Relaxed structures: Ag5Al

Films of Ag5Al with (10-10) faces were cut to different thicknesses. Each has the bulk's composition, and bare surfaces. Indices refer to the conventional cell of the ordered crystal (P-62m). On the hexagonal axes of the simpler crystal in which Al and Ag aren't told apart, (10-10) is of the type {11-20}. The in-plane lattice was held at the bulk's, and all atoms relaxed.

Ag5Al (P-62m), relaxed in r2SCAN (VASP):
{"group": "P-62m", "cell": {"a": 4.984, "c": 4.701}, "sites": [["Ag", "2c", "1/3", "2/3", 0], ["Ag", "3g", 0, 0.3255, 0.5], ["Al", "1a", 0, 0, 0]]}

Ag5Al (P-62m), relaxed in PBEsol (VASP):
{"group": "P-62m", "cell": {"a": 4.936, "c": 4.643}, "sites": [["Ag", "2c", "1/3", "2/3", 0], ["Ag", "3g", 0, 0.3268, 0.5], ["Al", "1a", 0, 0, 0]]}

The (10-10) surface of Ag5Al (P-62m), 4.3 Å film, relaxed in r2SCAN (VASP):
6
Lattice="4.9844 0 0 0 4.701 0 0 0 15.8501" pbc="T T F"
Ag 4.93 0 6.547
Ag 3.336 2.351 6.537
Al 2.507 0 7.925
Ag 0.899 2.351 7.925
Ag 4.93 0 9.304
Ag 3.336 2.351 9.313

The (10-10) surface of Ag5Al (P-62m), 4.3 Å film, relaxed in PBEsol (VASP):
6
Lattice="4.9365 0 0 0 4.6425 0 0 0 15.8501" pbc="T T F"
Ag 3.301 2.321 6.549
Ag 4.892 0 6.555
Al 2.481 0 7.925
Ag 0.879 2.321 7.925
Ag 4.892 0 9.295
Ag 3.301 2.321 9.301

The (10-10) surface of Ag5Al (P-62m), 8.6 Å film, relaxed in r2SCAN (VASP):
12
Lattice="4.9844 0 0 0 4.701 0 0 0 20.1254" pbc="T T F"
Ag 3.318 2.351 6.512
Ag 4.906 0 6.631
Al 2.482 0 7.807
Ag 0.878 2.351 7.844
Ag 3.315 2.351 9.314
Ag 0.054 0 9.439
Ag 2.546 0 10.686
Ag 0.823 2.351 10.811
Al 4.975 0 12.318
Ag 3.37 2.351 12.281
Ag 2.414 0 13.494
Ag 0.826 2.351 13.613

The (10-10) surface of Ag5Al (P-62m), 8.6 Å film, relaxed in PBEsol (VASP):
12
Lattice="4.9365 0 0 0 4.6425 0 0 0 20.1254" pbc="T T F"
Ag 3.289 2.321 6.55
Ag 4.874 0 6.635
Al 2.463 0 7.838
Ag 0.861 2.321 7.862
Ag 3.28 2.321 9.334
Ag 0.043 0 9.428
Ag 2.512 0 10.698
Ag 0.812 2.321 10.792
Al 4.931 0 12.287
Ag 3.329 2.321 12.263
Ag 2.406 0 13.491
Ag 0.82 2.321 13.575

The (10-10) surface of Ag5Al (P-62m), 12.8 Å film, relaxed in r2SCAN (VASP):
18
Lattice="4.9844 0 0 0 4.701 0 0 0 24.4006" pbc="T T F"
Ag 3.313 2.351 6.498
Ag 4.871 0 6.609
Al 2.44 0 7.818
Ag 0.873 2.351 7.801
Ag 3.305 2.351 9.289
Ag 0.039 0 9.401
Ag 2.537 0 10.751
Ag 0.839 2.351 10.786
Al 0.051 0 12.2
Ag 3.391 2.351 12.2
Ag 2.537 0 13.649
Ag 0.839 2.351 13.614
Ag 0.039 0 14.999
Ag 3.305 2.351 15.112
Al 2.44 0 16.582
Ag 0.873 2.351 16.599
Ag 4.871 0 17.792
Ag 3.313 2.351 17.902

The (10-10) surface of Ag5Al (P-62m), 12.8 Å film, relaxed in PBEsol (VASP):
18
Lattice="4.9365 0 0 0 4.6425 0 0 0 24.4006" pbc="T T F"
Ag 4.845 0 6.637
Ag 3.284 2.321 6.559
Al 2.428 0 7.869
Ag 0.858 2.321 7.855
Ag 3.274 2.321 9.327
Ag 0.033 0 9.413
Ag 2.506 0 10.764
Ag 0.825 2.321 10.795
Al 0.042 0 12.2
Ag 3.343 2.321 12.2
Ag 2.506 0 13.636
Ag 0.825 2.321 13.606
Ag 0.033 0 14.987
Ag 3.274 2.321 15.073
Al 2.428 0 16.532
Ag 0.858 2.321 16.545
Ag 4.845 0 17.763
Ag 3.284 2.321 17.841

The (10-10) surface of Ag5Al (P-62m), 17.1 Å film, relaxed in r2SCAN (VASP):
24
Lattice="4.9844 0 0 0 4.701 0 0 0 28.6758" pbc="T T F"
Ag 3.294 2.351 6.456
Ag 4.871 0 6.56
Al 2.441 0 7.763
Ag 0.857 2.351 7.779
Ag 3.295 2.351 9.24
Ag 0.028 0 9.358
Ag 2.529 0 10.701
Ag 0.82 2.351 10.75
Al 0.054 0 12.205
Ag 3.37 2.351 12.161
Ag 2.541 0 13.6
Ag 0.821 2.351 13.583
Ag 0.049 0 15.075
Ag 3.314 2.351 15.093
Al 2.546 0 16.471
Ag 0.877 2.351 16.515
Ag 3.312 2.351 17.926
Ag 0.037 0 17.975
Ag 2.52 0 19.318
Ag 0.803 2.351 19.436
Al 4.934 0 20.912
Ag 3.349 2.351 20.896
Ag 2.379 0 22.116
Ag 0.802 2.351 22.22

The (10-10) surface of Ag5Al (P-62m), 17.1 Å film, relaxed in PBEsol (VASP):
24
Lattice="4.9365 0 0 0 4.6425 0 0 0 28.6758" pbc="T T F"
Ag 4.845 0 6.634
Ag 3.27 2.321 6.557
Al 2.43 0 7.852
Ag 0.847 2.321 7.874
Ag 3.271 2.321 9.321
Ag 0.021 0 9.414
Ag 2.497 0 10.748
Ag 0.813 2.321 10.793
Al 0.041 0 12.229
Ag 3.326 2.321 12.195
Ag 2.506 0 13.61
Ag 0.816 2.321 13.601
Ag 0.038 0 15.065
Ag 3.285 2.321 15.075
Al 2.509 0 16.446
Ag 0.858 2.321 16.481
Ag 0.029 0 17.928
Ag 3.281 2.321 17.883
Ag 2.489 0 19.262
Ag 0.803 2.321 19.355
Al 4.898 0 20.824
Ag 3.316 2.321 20.802
Ag 2.377 0 22.041
Ag 0.801 2.321 22.119
